Relaxed structures from a DFT study of these cases:
- MoCl5 adsorbed on a full inhibitor layer of tris(dimethylamino)(methyl)silane (bound by SiMe(NMe2)3 + H* → SiC5H15N2* + C2H7N; 1.4 per nm²) on amorphous SiO2 with 4.1 OH per nm²
- the reaction O-H* + MoCl5 → O-MoCl4* + HCl at a full inhibitor layer of tris(dimethylamino)(methyl)silane (bound by SiMe(NMe2)3 + H* → SiC5H15N2* + C2H7N; 1.4 per nm²) on amorphous SiO2 with 4.1 OH per nm²
- the reaction O-[C5H15N2Si]* + MoCl5 → O-MoCl4* + [C5H15N2Si]Cl at a full inhibitor layer of tris(dimethylamino)(methyl)silane (bound by SiMe(NMe2)3 + H* → SiC5H15N2* + C2H7N; 1.4 per nm²) on amorphous SiO2 with 4.1 OH per nm²
- MoCl5 adsorbed on a full inhibitor layer of tris(dimethylamino)(methyl)silane (bound by SiMe(NMe2)3 + H* → SiC5H15N2* + C2H7N; 1.4 per nm²), less one molecule per cell, on amorphous SiO2 with 4.1 OH per nm²
- the reaction O-H* + MoCl5 → O-MoCl4* + HCl at a full inhibitor layer of tris(dimethylamino)(methyl)silane (bound by SiMe(NMe2)3 + H* → SiC5H15N2* + C2H7N; 1.4 per nm²), less one molecule per cell, on amorphous SiO2 with 4.1 OH per nm²
- the reaction O-[C5H15N2Si]* + MoCl5 → O-MoCl4* + [C5H15N2Si]Cl at a full inhibitor layer of tris(dimethylamino)(methyl)silane (bound by SiMe(NMe2)3 + H* → SiC5H15N2* + C2H7N; 1.4 per nm²), less one molecule per cell, on amorphous SiO2 with 4.1 OH per nm²

They can include metastable forms and reference structures, such as a clean host or a free molecule. Learned potentials proposed many of the starting structures, and made any amorphous part.

A slab (C5Cl5H26MoN2O60Si30, net moment 1 μB), relaxed in r2SCAN+rVV10 with the first 34 atoms held:
129
Lattice="12.0481 0 0 -0.1842 12.0409 0 0 0 27.5" pbc="T T F"
H 6.495 8.504 6
H 1.397 2.37 6.221
H 5.891 4.253 6.189
H 11.44 11.547 6.235
O 0.269 11.591 6.618
O 0.771 2.226 6.933
O 8.161 3.645 7.092
H 10.633 4.226 7.212
Si 6.606 3.958 7.436
Si 6.571 8.685 7.449
Si 0.771 0.764 7.654
O 7.192 10.182 7.743
H 2.94 4.14 7.884
Si 9.444 3.98 8.027
O 5.941 2.668 8.148
O 7.549 7.546 8.092
O 5.076 8.57 8.086
O 2.237 0.405 8.21
O 6.488 5.182 8.481
O 9.145 0.083 8.704
O 11.695 0.874 8.784
O 9.067 5.368 8.81
O 3.884 10.753 8.875
O 9.703 2.679 8.951
Si 7.654 6.183 8.968
Si 7.948 10.878 9
Si 3.326 0.06 9.347
Si 10.2 1.178 9.301
Si 4.285 9.267 9.312
O 8.806 9.659 9.647
O 2.968 8.441 9.835
O 6.863 11.426 10.101
O 5.329 9.28 10.562
O 2.308 11.819 10.685
Si 3.029 4.297 9.321
O 3.044 5.892 9.45
O 4.471 1.163 9.66
Si 5.362 2.513 9.659
O 4.392 3.747 9.993
O 1.82 3.573 10.118
O 7.332 6.411 10.542
Si 2.85 7.016 10.563
O 6.543 2.622 10.774
O 10.36 1.101 10.902
O 1.397 6.761 11.232
Si 9.166 9.493 11.229
O 11.762 3.279 11.524
O 10.63 10.055 11.539
Si 1.33 3.303 11.639
O 4.12 7.036 11.587
O 9.067 3.209 11.695
O 9.009 7.97 11.697
Si 7.085 11.516 11.708
Si 10.471 2.392 11.884
Si 7.646 2.459 11.942
Si 4.971 8.393 11.919
O 7.977 0.88 12.035
Si 7.689 7.071 11.972
Si 1.982 0.27 12.131
O 8.111 10.349 12.111
O 1.969 1.906 12.196
O 0.29 11.823 12.361
O 6.406 7.943 12.508
O 1.759 4.561 12.595
Si 1.165 6.088 12.698
O 5.818 11.429 12.718
Si 11.383 10.625 12.847
O 4.024 9.254 12.904
O 8.045 6.041 13.161
O 11.698 6.035 13.268
O 2.693 11.57 13.262
O 10.69 1.908 13.401
O 7.181 2.852 13.444
O 0.172 9.371 13.417
O 1.9 7.177 13.669
O 10.349 11.315 13.917
Si 3.32 10.246 13.976
Cl 4.741 4.751 14.37
Si 1.07 8.408 14.373
Si 5.866 11.432 14.371
Si 10.3 0.789 14.493
Si 8.365 6.489 14.71
H 7.972 10.765 14.747
O 8.73 1.024 14.836
H 2.908 1.951 14.808
Si 7.393 1.961 14.792
H 1.274 2.646 14.795
H 7.619 8.665 14.844
O 6.169 0.91 14.911
Si 11.432 6.165 14.902
O 8.397 8.091 14.864
O 2.241 9.428 14.884
O 7.065 10.482 14.911
O 4.494 10.807 14.935
O 9.844 6.006 15.145
O 0.003 7.645 15.338
C 2.131 2.411 15.427
O 0.208 5.036 15.664
O 7.265 5.727 15.651
O 11.185 1.004 15.8
H 2.524 3.368 15.808
H 7.495 3.93 15.914
O 7.379 2.969 16.054
H 11.952 4.248 16.203
Mo 5.371 5.83 16.211
Cl 5.427 8.055 16.157
N 1.75 1.515 16.499
H 3.584 0.498 16.594
Si 0.119 1.459 17.022
H 9.638 2.768 16.997
Cl 3.187 5.888 16.96
C 2.88 1.012 17.256
N 11.675 3.092 17.426
H 10.012 4.37 17.639
H 3.431 1.827 17.748
H 7.153 2.159 17.67
C 10.254 3.305 17.716
H 2.554 0.309 18.021
H 0.027 11.304 18.146
H 1.524 3.583 18.211
Cl 5.988 4.907 18.163
C 11.947 0.273 18.42
C 0.47 3.74 18.44
H 0.289 4.818 18.434
H 10.888 0.228 18.686
Cl 7.042 1.334 18.672
H 9.981 2.966 18.723
H 0.453 0.569 19.313
H 0.262 3.361 19.449

A slab (C5Cl4H25MoN2O60Si30, net moment 1 μB), relaxed in r2SCAN+rVV10 with the first 34 atoms held:
127
Lattice="12.0481 0 0 -0.1842 12.0409 0 0 0 27.5" pbc="T T F"
H 6.495 8.504 6
H 1.397 2.37 6.221
H 5.891 4.253 6.189
H 11.44 11.547 6.235
O 0.269 11.591 6.618
O 0.771 2.226 6.933
O 8.161 3.645 7.092
H 10.633 4.226 7.212
Si 6.606 3.958 7.436
Si 6.571 8.685 7.449
Si 0.771 0.764 7.654
O 7.192 10.182 7.743
H 2.94 4.14 7.884
Si 9.444 3.98 8.027
O 5.941 2.668 8.148
O 7.549 7.546 8.092
O 5.076 8.57 8.086
O 2.237 0.405 8.21
O 6.488 5.182 8.481
O 9.145 0.083 8.704
O 11.695 0.874 8.784
O 9.067 5.368 8.81
O 3.884 10.753 8.875
O 9.703 2.679 8.951
Si 7.654 6.183 8.968
Si 7.948 10.878 9
Si 3.326 0.06 9.347
Si 10.2 1.178 9.301
Si 4.285 9.267 9.312
O 8.806 9.659 9.647
O 2.968 8.441 9.835
O 6.863 11.426 10.101
O 5.329 9.28 10.562
O 2.308 11.819 10.685
Si 3.028 4.297 9.322
O 3.042 5.893 9.451
O 4.471 1.163 9.66
Si 5.363 2.512 9.661
O 4.391 3.746 9.994
O 1.816 3.576 10.119
O 7.332 6.411 10.542
Si 2.851 7.017 10.564
O 6.542 2.621 10.778
O 10.363 1.104 10.902
O 1.399 6.763 11.238
Si 9.168 9.494 11.228
O 11.761 3.281 11.533
O 10.633 10.056 11.535
Si 1.329 3.304 11.641
O 4.121 7.036 11.587
O 9.065 3.208 11.703
O 9.012 7.97 11.694
Si 7.088 11.516 11.708
Si 10.469 2.391 11.888
Si 7.644 2.455 11.949
Si 4.972 8.394 11.919
O 7.984 0.878 12.027
Si 7.691 7.074 11.97
Si 1.984 0.272 12.131
O 8.112 10.348 12.111
O 1.97 1.907 12.193
O 0.293 11.823 12.364
O 6.407 7.944 12.507
O 1.763 4.561 12.598
Si 1.171 6.087 12.703
O 5.822 11.434 12.721
Si 11.386 10.623 12.844
O 4.024 9.255 12.901
O 8.053 6.048 13.162
O 11.706 6.032 13.281
O 2.699 11.575 13.261
O 10.689 1.902 13.404
O 7.173 2.837 13.449
O 0.177 9.368 13.408
O 1.907 7.177 13.675
O 10.351 11.308 13.915
Si 3.323 10.249 13.974
Cl 4.755 4.712 14.407
Si 1.075 8.412 14.37
Si 5.867 11.435 14.373
Si 10.29 0.78 14.491
Si 8.374 6.508 14.705
H 7.971 10.771 14.742
O 8.719 1.006 14.826
H 2.875 1.992 14.764
Si 7.389 1.963 14.814
H 1.238 2.678 14.782
H 7.626 8.683 14.833
O 6.164 0.907 14.926
Si 11.438 6.176 14.913
O 8.407 8.11 14.853
O 2.242 9.434 14.882
O 7.067 10.483 14.913
O 4.497 10.803 14.936
O 9.849 6.023 15.15
O 0.011 7.655 15.342
C 2.104 2.438 15.4
O 7.273 5.753 15.648
O 0.207 5.057 15.697
O 11.163 0.991 15.807
H 2.497 3.391 15.791
H 7.544 3.907 15.921
O 7.39 2.959 16.072
Cl 5.389 8.031 16.124
H 11.941 4.256 16.206
Mo 5.4 5.804 16.233
H 3.592 0.538 16.517
N 1.741 1.522 16.462
Si 0.121 1.452 17.007
H 9.619 2.747 17.017
Cl 3.227 5.829 17.025
C 2.884 1.019 17.199
N 11.663 3.075 17.43
H 9.999 4.351 17.649
H 3.422 1.831 17.711
C 10.244 3.286 17.726
H 2.576 0.287 17.943
H 0.075 11.292 18.118
H 1.516 3.569 18.202
Cl 6.074 4.951 18.199
C 11.989 0.255 18.405
C 0.463 3.722 18.439
H 0.28 4.8 18.439
H 10.937 0.194 18.693
H 9.982 2.954 18.74
H 0.51 0.553 19.287
H 0.263 3.339 19.449

A slab (C5Cl5H26MoN2O60Si30, net moment 1 μB), relaxed in r2SCAN+rVV10 with the first 34 atoms held:
129
Lattice="12.0481 0 0 -0.1842 12.0409 0 0 0 27.5" pbc="T T F"
H 6.495 8.504 6
H 1.397 2.37 6.221
H 5.891 4.253 6.189
H 11.44 11.547 6.235
O 0.269 11.591 6.618
O 0.771 2.226 6.933
O 8.161 3.645 7.092
H 10.633 4.226 7.212
Si 6.606 3.958 7.436
Si 6.571 8.685 7.449
Si 0.771 0.764 7.654
O 7.192 10.182 7.743
H 2.94 4.14 7.884
Si 9.444 3.98 8.027
O 5.941 2.668 8.148
O 7.549 7.546 8.092
O 5.076 8.57 8.086
O 2.237 0.405 8.21
O 6.488 5.182 8.481
O 9.145 0.083 8.704
O 11.695 0.874 8.784
O 9.067 5.368 8.81
O 3.884 10.753 8.875
O 9.703 2.679 8.951
Si 7.654 6.183 8.968
Si 7.948 10.878 9
Si 3.326 0.06 9.347
Si 10.2 1.178 9.301
Si 4.285 9.267 9.312
O 8.806 9.659 9.647
O 2.968 8.441 9.835
O 6.863 11.426 10.101
O 5.329 9.28 10.562
O 2.308 11.819 10.685
Si 3 4.295 9.328
O 2.971 5.887 9.488
O 4.471 1.167 9.663
Si 5.361 2.522 9.67
O 4.371 3.75 9.986
O 1.786 3.564 10.119
O 7.341 6.416 10.545
Si 2.828 7.03 10.589
O 6.519 2.651 10.817
O 10.35 1.092 10.901
Si 9.198 9.477 11.213
O 1.387 6.826 11.31
O 10.696 9.991 11.45
Si 1.3 3.309 11.645
O 11.733 3.262 11.57
O 4.119 7.035 11.587
O 9.006 7.969 11.735
Si 7.111 11.493 11.708
O 9.053 3.184 11.773
Si 10.453 2.35 11.923
Si 4.957 8.403 11.91
O 7.961 0.875 12.007
Si 7.616 2.446 12
Si 7.662 7.087 11.978
Si 2.01 0.297 12.13
O 8.19 10.373 12.099
O 1.976 1.929 12.202
O 0.322 11.825 12.322
O 6.402 7.997 12.483
O 1.715 4.584 12.587
Si 11.471 10.565 12.741
O 5.873 11.347 12.745
Si 1.162 6.114 12.761
O 3.974 9.272 12.849
O 7.938 6.077 13.206
O 0.34 9.332 13.23
O 2.737 11.629 13.273
O 10.708 1.796 13.413
O 11.714 6.097 13.39
O 7.172 2.757 13.53
H 3.626 3.607 13.795
O 1.954 7.146 13.755
O 10.432 11.165 13.848
Si 3.354 10.283 13.951
Si 1.158 8.463 14.33
Si 10.314 0.618 14.442
Si 5.929 11.33 14.397
H 1.103 3.165 14.529
O 8.734 0.797 14.733
H 4.107 2.215 14.784
C 3.885 3.288 14.808
Si 8.162 6.498 14.775
Si 7.455 1.823 14.856
O 2.285 9.483 14.88
O 7.123 10.357 14.924
O 4.546 10.72 14.934
O 6.221 0.783 14.975
Si 11.304 6.478 14.954
O 9.732 6.784 14.97
H 7.25 8.634 15.049
H 7.992 10.769 15.006
H 4.793 3.816 15.098
O 7.24 7.694 15.302
H 1.8 1.757 15.358
O 0.055 7.869 15.352
C 1.583 2.83 15.451
N 2.796 3.582 15.728
O 7.691 5.258 15.738
O 11.179 0.795 15.795
H 7.742 3.671 16.023
O 11.666 5.307 15.979
O 7.586 2.712 16.171
H 0.854 2.956 16.252
H 2.755 6.737 16.348
H 7.061 5.548 16.407
H 0.456 5.292 16.521
H 4.967 5.585 16.806
Cl 1.238 11.545 17.123
Cl 9.605 10.657 17.178
Si 3.031 4.156 17.31
C 2.307 6.728 17.344
H 1.468 7.425 17.345
H 5.484 3.979 17.396
C 4.763 4.789 17.528
Mo 11.394 0.144 17.593
N 1.823 5.375 17.672
H 3.051 7.088 18.065
Cl 10.809 2.157 18.356
H 4.888 5.198 18.533
Cl 2.723 2.63 18.688
H 0.281 6.102 18.888
C 1.109 5.39 18.953
H 0.702 4.406 19.171
Cl 11.388 11.377 19.749
H 1.754 5.692 19.788

A slab (Cl4H11MoO60Si29, net moment 1 μB), relaxed in r2SCAN+rVV10 with the first 34 atoms held:
105
Lattice="12.0481 0 0 -0.1842 12.0409 0 0 0 27.5" pbc="T T F"
H 6.495 8.504 6
H 1.397 2.37 6.221
H 5.891 4.253 6.189
H 11.44 11.547 6.235
O 0.269 11.591 6.618
O 0.771 2.226 6.933
O 8.161 3.645 7.092
H 10.633 4.226 7.212
Si 6.606 3.958 7.436
Si 6.571 8.685 7.449
Si 0.771 0.764 7.654
O 7.192 10.182 7.743
H 2.94 4.14 7.884
Si 9.444 3.98 8.027
O 5.941 2.668 8.148
O 7.549 7.546 8.092
O 5.076 8.57 8.086
O 2.237 0.405 8.21
O 6.488 5.182 8.481
O 9.145 0.083 8.704
O 11.695 0.874 8.784
O 9.067 5.368 8.81
O 3.884 10.753 8.875
O 9.703 2.679 8.951
Si 7.654 6.183 8.968
Si 7.948 10.878 9
Si 3.326 0.06 9.347
Si 10.2 1.178 9.301
Si 4.285 9.267 9.312
O 8.806 9.659 9.647
O 2.968 8.441 9.835
O 6.863 11.426 10.101
O 5.329 9.28 10.562
O 2.308 11.819 10.685
Si 3.01 4.296 9.329
O 2.998 5.891 9.47
O 4.471 1.166 9.661
Si 5.362 2.518 9.668
O 4.382 3.751 9.985
O 1.803 3.579 10.143
O 7.336 6.405 10.544
Si 2.841 7.024 10.579
O 6.528 2.634 10.806
O 10.364 1.101 10.901
Si 9.191 9.471 11.217
O 1.398 6.803 11.288
O 10.686 9.985 11.486
O 11.742 3.286 11.565
O 4.127 7.034 11.582
Si 1.313 3.314 11.667
O 8.998 7.961 11.723
Si 7.111 11.501 11.706
O 9.054 3.197 11.752
Si 10.46 2.379 11.898
Si 4.958 8.403 11.911
O 7.986 0.874 12.006
Si 7.623 2.445 11.988
Si 7.655 7.079 11.975
Si 2.013 0.284 12.139
O 8.183 10.372 12.103
O 1.958 1.914 12.205
O 0.331 11.787 12.36
O 6.407 8.002 12.476
O 1.719 4.581 12.62
O 5.87 11.377 12.739
Si 1.176 6.117 12.75
Si 11.463 10.541 12.782
O 3.982 9.27 12.857
O 7.922 6.076 13.213
O 0.275 9.297 13.326
O 2.749 11.617 13.27
O 10.703 1.819 13.395
O 11.715 6.124 13.353
O 7.178 2.764 13.512
O 1.975 7.152 13.728
O 10.413 11.182 13.877
Si 3.361 10.276 13.964
Si 10.274 0.646 14.392
Si 1.175 8.429 14.374
Si 5.925 11.35 14.392
H 8.023 10.671 14.739
O 8.731 0.831 14.759
Si 8.171 6.582 14.754
O 9.706 7.098 14.815
Si 7.431 1.857 14.858
Si 11.209 6.534 14.875
O 2.285 9.483 14.887
O 7.124 10.37 14.901
O 4.558 10.718 14.939
O 6.211 0.804 14.97
H 7.16 8.64 15.078
O 7.155 7.692 15.295
Cl 1.309 2.888 15.445
O 0.128 7.757 15.408
O 11.169 0.846 15.77
H 11.946 4.631 15.847
O 7.92 5.322 15.768
O 11.215 5.264 15.859
H 7.752 3.72 15.981
O 7.573 2.769 16.148
H 7.561 5.628 16.608
Cl 2.398 0.283 16.894
Mo 0.402 1.309 16.946
Cl 0.061 2.999 18.384
Cl 11.571 11.867 18.554
